Relaxed structures from a DFT study of interstitial H at the Si core of the basal 90° Shockley partial in SiC (P63mc)

They can include metastable forms and reference structures, such as a clean host or a free molecule. Learned potentials proposed many of the starting structures, and made any amorphous part.

The defect in the dipole's cell (C448HSi448, charge -1), relaxed in r2SCAN:
897
Lattice="19.5304 -20.1947 -1.4829 17.7455 20.1947 1.5496 0 0 12.3107" pbc="T T T"
C 7.012 -2.984 -0.085
Si 5.335 -2.256 -0.099
C 19.126 -17.965 -0.003
Si 20.918 -17.343 -0.015
C 15.702 -15.418 0.016
C 20.996 -15.448 0.002
Si 17.473 -14.797 0.012
Si 22.785 -14.825 0.002
C 17.505 -12.903 0.023
C 22.819 -12.92 0.023
Si 15.739 -12.274 0.028
Si 21.046 -12.284 0.024
Si 26.391 -12.311 0.042
C 10.427 -10.424 0.027
C 15.736 -10.395 0.037
C 21.051 -10.391 0.037
C 26.397 -10.395 0.045
Si 13.96 -9.782 0.037
Si 19.27 -9.758 0.04
Si 24.615 -9.749 0.041
C 8.645 -7.959 0.004
C 13.936 -7.903 0.05
C 24.604 -7.837 0.048
C 29.966 -7.815 0.05
Si 10.416 -7.363 0.037
C 31.792 -5.279 0.027
Si 6.933 -4.858 -0.033
C 33.716 -2.792 0.016
Si 31.935 -2.1 0.021
C 19.243 -7.863 0.051
Si 15.691 -7.26 0.055
Si 21.014 -7.231 0.051
Si 26.386 -7.182 0.05
C 10.408 -5.513 0.058
C 15.637 -5.376 0.073
C 20.955 -5.342 0.06
C 26.358 -5.273 0.056
Si 12.134 -4.822 0.077
Si 17.384 -4.727 0.07
Si 22.724 -4.695 0.058
Si 28.147 -4.59 0.066
C 12.079 -2.936 0.121
C 17.267 -2.835 0.084
C 22.599 -2.804 0.065
C 28.087 -2.658 0.097
Si 15.474 -2.219 0.103
Si 20.776 -2.187 0.071
Si 26.159 -2.098 0.079
C 15.245 -0.333 0.129
C 20.546 -0.305 0.076
C 25.74 -0.252 0.071
Si 18.752 0.322 0.087
Si 10.317 -2.411 0.15
Si 13.422 0.279 0.183
Si 28.683 0.559 0.239
C 9.895 -0.576 0.448
C 8.309 -0.561 1.1
Si 7.889 -2.395 1.44
C 2.942 -0.319 1.43
Si 4.766 0.292 1.374
C 4.947 2.184 1.438
Si 6.784 2.768 1.44
Si 18.262 -17.329 1.539
C 23.666 -15.47 1.537
C 18.341 -15.436 1.548
Si 20.12 -14.809 1.545
Si 7.764 -7.358 1.537
C 7.777 -5.5 1.52
C 4.439 -2.878 1.452
Si 2.716 -2.215 1.462
Si 36.71 0.337 1.541
C 6.826 4.677 1.494
C 12.204 9.786 1.548
Si 10.427 10.449 1.54
Si 15.774 10.414 1.549
C 15.796 12.316 1.534
C 21.098 12.28 1.534
Si 17.582 12.935 1.531
Si 22.87 12.881 1.534
Si 12.23 13.001 1.525
C 17.643 14.827 1.515
C 22.907 14.759 1.513
Si 14.085 15.507 1.515
Si 19.434 15.452 1.507
C 19.558 17.349 1.481
Si 17.814 17.999 1.49
Si 14.842 -14.773 1.558
C 14.863 -12.89 1.565
C 20.156 -12.911 1.56
C 25.492 -12.944 1.574
Si 13.093 -12.275 1.567
Si 18.387 -12.28 1.564
Si 23.715 -12.294 1.566
C 13.087 -10.407 1.574
C 18.388 -10.392 1.576
C 23.723 -10.39 1.578
Si 11.311 -9.814 1.569
Si 16.611 -9.764 1.579
Si 21.939 -9.754 1.578
Si 27.289 -9.743 1.587
C 11.298 -7.95 1.576
C 16.582 -7.875 1.592
C 21.919 -7.853 1.588
C 27.291 -7.819 1.588
Si 13.049 -7.302 1.59
Si 18.345 -7.242 1.593
Si 23.697 -7.212 1.588
Si 29.075 -7.165 1.592
C 13.013 -5.427 1.612
C 18.285 -5.356 1.606
C 23.648 -5.318 1.596
C 29.087 -5.24 1.591
Si 9.539 -4.923 1.599
Si 14.745 -4.753 1.616
Si 20.043 -4.714 1.602
Si 25.426 -4.653 1.598
Si 30.919 -4.646 1.581
C 14.644 -2.86 1.642
C 19.919 -2.823 1.611
C 25.311 -2.765 1.612
C 31.001 -2.751 1.573
Si 18.115 -2.201 1.622
Si 23.462 -2.158 1.608
Si 34.668 -2.177 1.556
Si 29.202 -2.056 1.586
C 17.904 -0.316 1.632
C 23.178 -0.285 1.609
C 34.92 -0.285 1.556
C 29.69 -0.215 1.579
Si 21.397 0.334 1.612
Si 31.448 0.393 1.569
Si 26.637 0.531 1.552
C 10.509 2.086 1.642
C 15.931 2.203 1.629
C 21.242 2.227 1.6
C 31.611 2.282 1.569
C 26.43 2.393 1.59
Si 12.302 2.772 1.636
Si 17.696 2.838 1.611
Si 22.988 2.866 1.592
Si 33.38 2.888 1.561
Si 28.174 3.014 1.589
C 12.236 4.675 1.594
C 17.611 4.728 1.589
C 22.921 4.753 1.58
C 28.185 4.865 1.577
Si 8.63 5.291 1.557
Si 14.02 5.336 1.59
Si 19.378 5.363 1.583
Si 24.671 5.407 1.575
Si 29.954 5.447 1.575
C 8.638 7.223 1.55
C 13.99 7.245 1.57
C 19.337 7.257 1.568
C 24.645 7.285 1.569
C 29.957 7.318 1.578
Si 12.203 7.872 1.563
Si 17.557 7.881 1.567
Si 22.871 7.883 1.566
Si 28.179 7.909 1.575
C 17.548 9.773 1.552
C 22.856 9.758 1.556
Si 21.089 10.392 1.551
Si 26.395 10.37 1.564
C 9.556 -3.091 1.661
Si 12.862 -2.261 1.669
C 12.572 -0.378 1.75
Si 16.097 0.309 1.657
Si 10.703 0.185 1.885
Si 7.495 0.205 2.749
C 5.625 -0.362 2.883
Si 6.933 -4.858 3.045
C 7.011 -2.984 2.993
Si 5.334 -2.256 2.979
Si 2.087 0.321 2.981
C 7.69 2.105 2.968
C 2.256 2.214 3
Si 4.066 2.827 2.986
Si 5.936 5.334 3.035
Si 22.069 15.418 3.044
C 16.897 17.366 3.032
C 19.121 -17.966 3.074
Si 20.915 -17.344 3.062
C 15.704 -15.418 3.094
C 20.994 -15.449 3.08
Si 17.473 -14.798 3.09
Si 22.784 -14.825 3.08
C 17.505 -12.904 3.101
C 22.819 -12.921 3.101
Si 15.74 -12.275 3.105
Si 21.045 -12.285 3.101
Si 26.391 -12.311 3.12
C 10.427 -10.421 3.106
C 15.736 -10.395 3.115
C 21.051 -10.391 3.114
C 26.398 -10.395 3.123
Si 13.961 -9.781 3.116
Si 19.27 -9.759 3.117
Si 24.618 -9.745 3.118
C 8.644 -7.959 3.082
C 13.936 -7.902 3.128
C 19.243 -7.864 3.129
C 24.611 -7.831 3.125
C 29.97 -7.823 3.13
Si 10.416 -7.363 3.114
Si 15.69 -7.26 3.133
Si 21.015 -7.231 3.128
Si 26.395 -7.173 3.127
C 10.408 -5.513 3.136
C 20.956 -5.341 3.138
C 26.377 -5.256 3.131
C 31.811 -5.312 3.118
Si 17.383 -4.728 3.148
Si 22.725 -4.693 3.137
Si 28.176 -4.566 3.127
C 22.6 -2.803 3.145
C 33.746 -2.808 3.102
C 28.173 -2.594 3.126
Si 20.779 -2.188 3.15
Si 26.208 -2.064 3.13
Si 31.977 -2.14 3.107
C 32.292 -0.259 3.094
C 25.833 -0.227 3.125
Si 24.047 0.354 3.134
Si 34.07 0.353 3.092
C 34.229 2.246 3.096
C 23.866 2.251 3.13
C 29.036 2.4 3.111
Si 9.546 2.694 3.134
Si 20.354 2.848 3.138
Si 25.578 2.948 3.129
Si 30.783 2.945 3.108
C 9.53 4.629 3.113
C 14.933 4.713 3.133
C 20.273 4.736 3.123
C 25.549 4.82 3.12
C 30.827 4.822 3.11
Si 11.322 5.301 3.124
Si 16.708 5.356 3.125
Si 22.033 5.373 3.118
Si 27.304 5.456 3.115
C 11.311 7.225 3.104
C 16.669 7.255 3.108
C 21.995 7.262 3.107
C 27.295 7.32 3.114
Si 9.532 7.871 3.09
Si 14.883 7.879 3.106
Si 20.22 7.88 3.105
Si 25.52 7.9 3.108
C 9.536 9.793 3.079
C 14.878 9.78 3.09
C 20.205 9.765 3.092
C 25.509 9.764 3.102
Si 13.101 10.429 3.083
Si 18.437 10.404 3.088
Si 23.737 10.378 3.094
C 13.119 12.344 3.068
C 18.455 12.3 3.073
C 23.737 12.253 3.078
Si 20.232 12.916 3.069
Si 14.914 12.955 3.069
C 20.288 14.806 3.05
C 14.969 14.851 3.054
Si 16.774 15.47 3.05
C 15.636 -5.376 3.151
Si 12.134 -4.822 3.155
C 12.079 -2.936 3.199
C 17.265 -2.836 3.162
Si 10.317 -2.411 3.228
Si 15.473 -2.219 3.181
C 15.244 -0.333 3.206
C 20.557 -0.306 3.155
Si 18.758 0.322 3.166
Si 28.849 0.527 3.159
C 13.241 2.172 3.186
C 18.598 2.215 3.151
Si 15.015 2.82 3.164
Si 13.422 0.279 3.26
C 9.895 -0.576 3.525
C 8.309 -0.561 4.178
C 4.439 -2.879 4.53
Si 7.889 -2.395 4.518
Si 2.716 -2.215 4.54
C 2.943 -0.319 4.507
Si 4.767 0.292 4.452
C 4.948 2.183 4.515
Si 6.784 2.768 4.518
Si 18.262 -17.329 4.616
C 23.666 -15.47 4.614
C 18.341 -15.437 4.626
Si 14.841 -14.774 4.634
Si 20.12 -14.81 4.622
C 14.862 -12.891 4.643
C 20.156 -12.911 4.638
Si 13.093 -12.275 4.645
Si 18.386 -12.281 4.642
Si 23.715 -12.293 4.643
Si 11.31 -9.814 4.648
Si 7.764 -7.358 4.614
C 7.777 -5.5 4.598
Si 34.677 -2.18 4.639
C 34.908 -0.287 4.631
C 29.746 -0.201 4.632
Si 36.703 0.335 4.617
Si 31.475 0.387 4.637
C 31.615 2.282 4.643
Si 33.379 2.888 4.637
Si 28.18 3.012 4.648
C 6.826 4.677 4.571
Si 8.63 5.291 4.634
Si 29.956 5.448 4.649
C 8.638 7.222 4.628
C 13.991 7.244 4.647
C 19.337 7.257 4.646
C 24.642 7.293 4.649
Si 12.204 7.871 4.641
Si 17.558 7.881 4.644
Si 22.87 7.886 4.645
C 12.206 9.785 4.625
C 17.548 9.773 4.63
C 22.854 9.761 4.634
Si 10.428 10.445 4.619
Si 15.773 10.413 4.626
Si 21.088 10.393 4.628
Si 26.395 10.37 4.642
C 15.795 12.316 4.611
C 21.097 12.28 4.612
Si 17.581 12.934 4.609
Si 22.869 12.881 4.612
Si 12.238 12.983 4.611
C 17.642 14.827 4.592
C 22.907 14.759 4.591
Si 14.098 15.492 4.597
Si 19.433 15.451 4.585
C 19.558 17.348 4.558
Si 17.814 17.997 4.568
C 18.027 19.893 4.558
C 25.492 -12.944 4.652
C 13.087 -10.408 4.652
C 18.388 -10.392 4.654
C 23.724 -10.389 4.654
Si 16.611 -9.764 4.657
Si 21.941 -9.753 4.655
Si 27.29 -9.743 4.664
C 11.298 -7.95 4.654
C 16.582 -7.875 4.669
C 21.922 -7.851 4.665
C 27.293 -7.817 4.665
Si 13.049 -7.302 4.668
Si 18.345 -7.242 4.67
Si 23.702 -7.207 4.665
Si 29.077 -7.164 4.667
C 13.013 -5.427 4.69
C 18.284 -5.356 4.683
C 23.656 -5.311 4.671
C 29.092 -5.233 4.663
Si 9.539 -4.923 4.676
Si 14.745 -4.753 4.694
Si 20.042 -4.714 4.679
Si 30.926 -4.653 4.659
Si 25.438 -4.639 4.669
C 9.555 -3.091 4.739
C 14.644 -2.86 4.719
C 19.916 -2.824 4.686
C 31.016 -2.761 4.65
C 25.342 -2.745 4.672
Si 12.862 -2.261 4.746
Si 18.113 -2.202 4.699
Si 23.481 -2.155 4.676
Si 29.228 -2.033 4.651
C 17.903 -0.316 4.707
C 23.213 -0.281 4.68
Si 16.096 0.309 4.733
Si 21.416 0.335 4.686
Si 26.727 0.512 4.679
C 10.509 2.086 4.72
C 15.932 2.204 4.706
C 21.244 2.227 4.677
C 26.448 2.376 4.662
Si 12.302 2.772 4.713
Si 17.697 2.838 4.688
Si 22.99 2.865 4.668
C 12.237 4.676 4.672
C 17.611 4.728 4.667
C 22.921 4.753 4.658
C 28.188 4.867 4.65
Si 14.02 5.336 4.667
Si 19.379 5.363 4.66
Si 24.667 5.42 4.654
C 29.957 7.32 4.654
Si 28.18 7.913 4.653
C 12.571 -0.378 4.827
Si 10.703 0.185 4.962
Si 7.495 0.205 5.827
C 5.625 -0.362 5.961
C 7.69 2.105 6.046
C 19.125 -17.965 6.149
Si 20.917 -17.343 6.138
Si 6.933 -4.858 6.122
C 7.011 -2.984 6.071
Si 5.334 -2.256 6.057
Si 2.087 0.321 6.057
Si 28.853 0.527 6.092
C 2.256 2.214 6.076
Si 4.066 2.827 6.063
Si 5.936 5.334 6.112
Si 20.232 12.916 6.148
C 14.974 14.846 6.139
C 20.287 14.806 6.128
Si 22.069 15.418 6.122
Si 16.777 15.468 6.131
C 16.902 17.365 6.114
C 15.701 -15.418 6.171
C 20.996 -15.448 6.156
Si 17.473 -14.797 6.168
Si 22.785 -14.825 6.157
C 17.504 -12.904 6.18
C 22.819 -12.92 6.177
Si 15.739 -12.275 6.183
Si 21.046 -12.284 6.178
Si 26.391 -12.311 6.197
C 10.427 -10.424 6.185
C 15.735 -10.396 6.193
C 21.051 -10.39 6.19
C 26.398 -10.395 6.2
Si 13.96 -9.782 6.194
Si 19.271 -9.758 6.194
Si 24.618 -9.746 6.195
C 8.645 -7.959 6.16
C 13.936 -7.903 6.206
C 19.244 -7.863 6.206
C 24.61 -7.831 6.202
C 29.97 -7.823 6.206
Si 10.416 -7.363 6.192
Si 15.69 -7.26 6.211
Si 21.015 -7.23 6.205
Si 26.395 -7.174 6.203
C 10.408 -5.513 6.214
C 15.636 -5.376 6.228
C 20.956 -5.341 6.214
C 26.377 -5.257 6.204
C 31.811 -5.312 6.201
Si 12.134 -4.822 6.233
Si 17.383 -4.728 6.225
Si 22.725 -4.693 6.209
Si 28.175 -4.566 6.197
C 17.265 -2.836 6.239
C 22.599 -2.803 6.209
C 33.745 -2.807 6.183
C 28.172 -2.596 6.187
Si 20.778 -2.188 6.22
Si 26.209 -2.065 6.21
Si 31.975 -2.139 6.186
C 20.555 -0.306 6.221
C 32.286 -0.258 6.184
C 25.836 -0.223 6.234
Si 18.757 0.322 6.237
Si 24.046 0.356 6.222
Si 34.066 0.353 6.174
C 18.598 2.215 6.227
C 34.228 2.245 6.174
C 23.865 2.252 6.207
C 29.031 2.396 6.184
Si 9.546 2.694 6.212
Si 15.015 2.82 6.242
Si 20.354 2.848 6.214
Si 30.781 2.943 6.18
Si 25.577 2.95 6.193
C 9.531 4.629 6.191
C 14.933 4.713 6.21
C 20.273 4.736 6.2
C 25.549 4.821 6.191
C 30.825 4.82 6.185
Si 11.322 5.301 6.202
Si 16.708 5.355 6.203
Si 22.033 5.374 6.195
Si 27.304 5.455 6.188
C 11.312 7.226 6.182
C 16.669 7.255 6.186
C 21.995 7.262 6.185
C 27.296 7.319 6.191
Si 9.532 7.87 6.168
Si 14.884 7.878 6.184
Si 20.22 7.88 6.183
Si 25.52 7.9 6.188
C 9.536 9.791 6.157
C 14.88 9.778 6.168
C 20.205 9.765 6.17
C 25.509 9.764 6.181
Si 13.103 10.424 6.164
Si 18.436 10.404 6.166
Si 23.737 10.378 6.171
C 13.124 12.335 6.153
C 18.454 12.301 6.151
C 23.737 12.253 6.156
Si 14.916 12.951 6.15
C 12.079 -2.936 6.277
Si 10.317 -2.411 6.306
Si 15.473 -2.219 6.258
C 15.244 -0.333 6.283
Si 13.422 0.279 6.338
C 13.241 2.172 6.263
C 9.895 -0.576 6.603
C 8.309 -0.561 7.256
Si 4.766 0.292 7.53
C 4.439 -2.879 7.608
Si 7.889 -2.395 7.596
Si 2.717 -2.215 7.618
C 2.942 -0.319 7.585
C 4.948 2.183 7.593
Si 6.784 2.768 7.595
C 6.826 4.677 7.649
C 19.558 17.348 7.638
Si 17.814 17.998 7.649
C 18.027 19.893 7.633
Si 18.269 -17.324 7.691
C 23.666 -15.47 7.691
C 18.345 -15.432 7.703
Si 14.839 -14.774 7.712
Si 20.123 -14.807 7.699
C 14.859 -12.891 7.72
C 20.158 -12.909 7.715
C 25.492 -12.944 7.729
Si 13.09 -12.279 7.723
Si 18.389 -12.277 7.718
Si 23.715 -12.293 7.72
C 13.086 -10.41 7.731
C 18.389 -10.39 7.73
C 23.723 -10.39 7.731
Si 11.31 -9.815 7.726
Si 16.612 -9.764 7.734
Si 21.939 -9.754 7.732
Si 27.289 -9.743 7.741
C 11.298 -7.951 7.732
C 16.582 -7.875 7.747
C 21.919 -7.853 7.742
C 27.291 -7.819 7.742
Si 7.764 -7.358 7.692
Si 13.049 -7.302 7.746
Si 18.346 -7.242 7.747
Si 23.697 -7.212 7.742
Si 29.075 -7.165 7.741
C 7.777 -5.501 7.676
C 23.647 -5.318 7.746
C 29.087 -5.24 7.735
Si 25.426 -4.653 7.739
Si 30.918 -4.645 7.737
C 25.31 -2.765 7.729
C 30.998 -2.75 7.729
Si 23.46 -2.159 7.744
Si 34.668 -2.177 7.721
Si 29.198 -2.058 7.72
C 23.174 -0.284 7.747
C 34.918 -0.285 7.704
C 29.669 -0.213 7.695
Si 36.709 0.337 7.692
Si 31.438 0.393 7.708
C 31.607 2.281 7.717
C 26.424 2.395 7.736
Si 22.987 2.867 7.745
Si 33.378 2.888 7.713
Si 28.171 3.01 7.715
C 12.237 4.676 7.75
C 17.611 4.728 7.744
C 22.921 4.753 7.736
C 28.185 4.862 7.725
Si 8.63 5.291 7.712
Si 14.02 5.336 7.745
Si 19.378 5.363 7.737
Si 24.671 5.408 7.735
Si 29.952 5.446 7.724
C 8.638 7.222 7.706
C 13.991 7.244 7.725
C 19.337 7.257 7.723
C 24.645 7.285 7.729
C 29.956 7.317 7.731
Si 12.205 7.871 7.72
Si 17.557 7.881 7.722
Si 22.871 7.883 7.723
Si 28.179 7.909 7.732
C 12.206 9.785 7.705
C 17.548 9.773 7.708
C 22.856 9.758 7.712
Si 10.428 10.445 7.696
Si 15.773 10.414 7.706
Si 21.088 10.392 7.706
Si 26.395 10.37 7.72
C 15.795 12.316 7.693
C 21.098 12.28 7.69
Si 17.581 12.934 7.688
Si 22.87 12.881 7.69
Si 12.238 12.984 7.691
C 17.642 14.827 7.674
C 22.907 14.759 7.669
Si 14.097 15.493 7.678
Si 19.433 15.451 7.664
C 13.013 -5.427 7.768
C 18.285 -5.356 7.76
Si 9.539 -4.923 7.754
Si 14.745 -4.753 7.772
Si 20.043 -4.714 7.755
C 9.556 -3.091 7.816
C 14.644 -2.86 7.797
C 19.919 -2.822 7.762
Si 12.862 -2.261 7.824
Si 18.115 -2.201 7.775
C 17.904 -0.316 7.782
Si 16.097 0.31 7.809
Si 21.394 0.334 7.757
Si 26.605 0.534 7.817
C 10.51 2.086 7.797
C 15.931 2.203 7.783
C 21.241 2.227 7.754
Si 12.302 2.772 7.791
Si 17.696 2.838 7.765
C 12.572 -0.377 7.905
Si 10.703 0.185 8.04
Si 7.495 0.206 8.904
C 5.625 -0.362 9.039
C 7.012 -2.984 9.148
Si 5.335 -2.256 9.134
Si 2.087 0.322 9.135
Si 28.672 0.554 9.056
C 7.69 2.105 9.124
Si 4.066 2.827 9.141
C 19.125 -17.963 9.228
Si 20.917 -17.342 9.217
C 15.718 -15.391 9.249
C 20.996 -15.447 9.235
Si 17.483 -14.783 9.245
Si 22.785 -14.825 9.235
C 8.645 -7.96 9.237
Si 6.933 -4.858 9.2
C 28.086 -2.657 9.22
C 32.297 -0.228 9.239
Si 34.083 0.363 9.236
C 2.256 2.215 9.154
C 34.237 2.256 9.249
Si 5.936 5.335 9.19
Si 9.532 7.871 9.246
C 9.536 9.793 9.236
C 14.878 9.78 9.247
C 20.205 9.765 9.247
Si 13.101 10.429 9.245
Si 18.437 10.404 9.244
Si 23.737 10.376 9.249
C 13.119 12.345 9.238
C 18.455 12.3 9.229
C 23.737 12.252 9.233
Si 20.232 12.916 9.225
Si 14.914 12.956 9.232
C 20.288 14.805 9.206
C 14.969 14.851 9.223
Si 22.069 15.418 9.2
Si 16.774 15.47 9.212
C 16.896 17.366 9.196
C 17.51 -12.895 9.257
C 22.82 -12.92 9.255
Si 15.739 -12.275 9.26
Si 21.046 -12.284 9.256
Si 26.391 -12.311 9.275
C 10.427 -10.426 9.261
C 15.736 -10.396 9.271
C 21.051 -10.39 9.269
C 26.397 -10.395 9.278
Si 13.96 -9.782 9.271
Si 19.271 -9.758 9.272
Si 24.615 -9.749 9.273
C 13.936 -7.903 9.283
C 19.243 -7.863 9.284
C 24.604 -7.837 9.28
C 29.966 -7.814 9.286
Si 10.417 -7.363 9.27
Si 15.691 -7.26 9.288
Si 21.014 -7.231 9.283
Si 26.386 -7.182 9.28
C 10.408 -5.513 9.291
C 15.637 -5.376 9.306
C 20.955 -5.342 9.292
C 26.357 -5.273 9.279
C 31.792 -5.278 9.293
Si 12.134 -4.822 9.31
Si 17.384 -4.727 9.303
Si 22.724 -4.695 9.288
Si 28.146 -4.59 9.26
C 17.267 -2.835 9.316
C 22.599 -2.804 9.29
C 33.715 -2.791 9.269
Si 15.474 -2.219 9.336
Si 20.776 -2.187 9.3
Si 26.157 -2.1 9.261
Si 31.934 -2.1 9.274
C 20.546 -0.305 9.301
C 25.725 -0.254 9.287
Si 18.752 0.322 9.316
Si 23.98 0.354 9.292
C 13.241 2.172 9.341
C 18.595 2.215 9.305
C 23.856 2.251 9.288
C 29.021 2.37 9.256
Si 9.546 2.694 9.29
Si 15.015 2.82 9.319
Si 20.351 2.848 9.292
Si 25.58 2.929 9.287
Si 30.782 2.938 9.254
C 9.53 4.629 9.268
C 14.933 4.713 9.288
C 20.272 4.736 9.278
C 25.55 4.803 9.281
C 30.817 4.814 9.261
Si 11.322 5.301 9.28
Si 16.708 5.355 9.28
Si 22.031 5.373 9.273
Si 27.305 5.44 9.271
C 11.311 7.225 9.26
C 16.669 7.255 9.263
C 21.994 7.261 9.263
C 27.296 7.308 9.271
Si 14.883 7.879 9.261
Si 20.219 7.88 9.26
Si 25.521 7.896 9.266
C 25.51 9.761 9.259
C 12.079 -2.936 9.354
Si 10.317 -2.41 9.383
C 15.245 -0.333 9.361
Si 13.422 0.279 9.415
C 9.895 -0.576 9.681
C 8.309 -0.561 10.333
Si 4.767 0.292 10.607
C 4.44 -2.879 10.686
Si 7.889 -2.395 10.673
Si 2.717 -2.214 10.695
C 2.943 -0.318 10.663
C 4.948 2.184 10.67
Si 6.784 2.769 10.673
C 6.826 4.677 10.727
C 22.907 14.759 10.746
Si 19.434 15.452 10.742
C 19.558 17.349 10.715
Si 17.814 17.999 10.726
C 18.026 19.895 10.712
Si 18.27 -17.323 10.774
C 23.666 -15.47 10.77
C 18.345 -15.432 10.781
Si 14.84 -14.773 10.791
Si 20.123 -14.807 10.778
C 14.86 -12.891 10.799
C 20.158 -12.909 10.793
C 25.492 -12.944 10.807
Si 13.09 -12.278 10.8
Si 18.389 -12.277 10.798
Si 23.715 -12.294 10.799
C 13.086 -10.41 10.806
C 18.389 -10.39 10.809
C 23.723 -10.391 10.81
Si 11.31 -9.815 10.802
Si 16.612 -9.764 10.812
Si 21.939 -9.755 10.81
Si 27.288 -9.743 10.819
C 11.298 -7.951 10.809
C 16.582 -7.875 10.825
C 21.918 -7.853 10.82
C 27.287 -7.818 10.82
Si 7.765 -7.358 10.77
Si 13.049 -7.302 10.823
Si 18.345 -7.242 10.825
Si 23.696 -7.213 10.82
Si 29.069 -7.157 10.822
C 7.777 -5.501 10.753
C 13.013 -5.427 10.845
C 18.285 -5.355 10.838
C 23.647 -5.318 10.826
C 29.06 -5.222 10.819
Si 9.539 -4.922 10.832
Si 14.746 -4.753 10.849
Si 20.044 -4.714 10.834
Si 25.426 -4.657 10.824
Si 30.866 -4.581 10.814
C 19.919 -2.822 10.842
C 25.318 -2.763 10.827
C 30.868 -2.606 10.806
Si 23.456 -2.16 10.832
Si 34.666 -2.171 10.794
Si 28.875 -2.018 10.812
C 23.158 -0.287 10.836
C 34.907 -0.278 10.785
C 28.316 -0.205 10.807
H 30.226 0.202 10.793
Si 21.383 0.333 10.842
Si 36.705 0.34 10.771
Si 26.527 0.374 10.828
Si 31.62 0.514 10.796
C 21.236 2.227 10.833
C 26.456 2.282 10.817
C 31.661 2.364 10.798
Si 17.695 2.838 10.844
Si 22.98 2.867 10.825
Si 33.415 2.931 10.793
Si 28.177 2.959 10.807
C 12.237 4.675 10.827
C 17.611 4.728 10.822
C 22.918 4.753 10.814
C 28.181 4.827 10.806
Si 8.63 5.291 10.79
Si 14.02 5.336 10.823
Si 19.378 5.363 10.815
Si 24.667 5.412 10.811
Si 29.947 5.433 10.805
C 8.638 7.223 10.784
C 13.99 7.245 10.803
C 19.337 7.257 10.801
C 24.643 7.287 10.804
C 29.953 7.308 10.81
Si 12.203 7.872 10.797
Si 17.557 7.881 10.8
Si 22.87 7.884 10.8
Si 28.179 7.907 10.809
C 12.204 9.786 10.783
C 17.548 9.773 10.786
C 22.855 9.759 10.789
Si 10.427 10.449 10.775
Si 15.774 10.414 10.783
Si 21.088 10.392 10.784
Si 26.396 10.369 10.797
C 15.796 12.316 10.77
C 21.098 12.28 10.767
Si 17.582 12.935 10.766
Si 22.87 12.881 10.767
Si 12.23 13.002 10.776
C 17.643 14.827 10.751
Si 14.085 15.507 10.759
C 9.556 -3.091 10.894
C 14.644 -2.86 10.875
Si 12.863 -2.261 10.902
Si 18.115 -2.201 10.854
C 17.903 -0.316 10.862
Si 16.096 0.309 10.889
C 10.51 2.086 10.875
C 15.931 2.203 10.861
Si 12.302 2.771 10.869
C 12.572 -0.377 10.983
Si 10.704 0.185 11.118
Si 7.495 0.206 11.982
C 5.625 -0.361 12.116
Si 2.087 0.322 12.212
C 7.69 2.105 12.201
C 2.256 2.215 12.232
Si 4.066 2.827 12.219
C 32.303 -0.228 12.347
Si 34.086 0.363 12.338
C 34.239 2.256 12.331
Si 30.784 2.94 12.346
C 9.53 4.629 12.346
C 25.551 4.801 12.341
C 30.818 4.816 12.346
Si 5.936 5.334 12.267
Si 27.305 5.441 12.344
C 11.311 7.225 12.337
C 16.669 7.255 12.341
C 21.994 7.261 12.34
C 27.296 7.309 12.345
Si 9.531 7.872 12.323
Si 14.883 7.879 12.339
Si 20.219 7.88 12.338
Si 25.521 7.897 12.341
C 9.535 9.794 12.313
C 14.878 9.78 12.324
C 20.206 9.765 12.325
C 25.51 9.762 12.336
Si 13.101 10.429 12.319
Si 18.437 10.404 12.322
Si 23.738 10.376 12.327
C 13.121 12.343 12.308
C 18.456 12.3 12.306
C 23.737 12.252 12.311
Si 20.233 12.916 12.303
Si 14.915 12.957 12.306
C 20.289 14.805 12.284
C 14.969 14.853 12.294
Si 22.07 15.418 12.277
Si 16.774 15.472 12.286
C 16.895 17.369 12.269
Si 23.989 0.353 12.376
C 13.241 2.172 12.419
C 18.595 2.215 12.384
C 23.858 2.25 12.36
C 29.024 2.376 12.354
Si 9.546 2.694 12.367
Si 15.015 2.82 12.397
Si 20.351 2.848 12.372
Si 25.583 2.926 12.351
C 14.933 4.713 12.366
C 20.272 4.736 12.356
Si 11.321 5.301 12.358
Si 16.708 5.355 12.358
Si 22.031 5.373 12.351
C 18.026 19.895 13.788
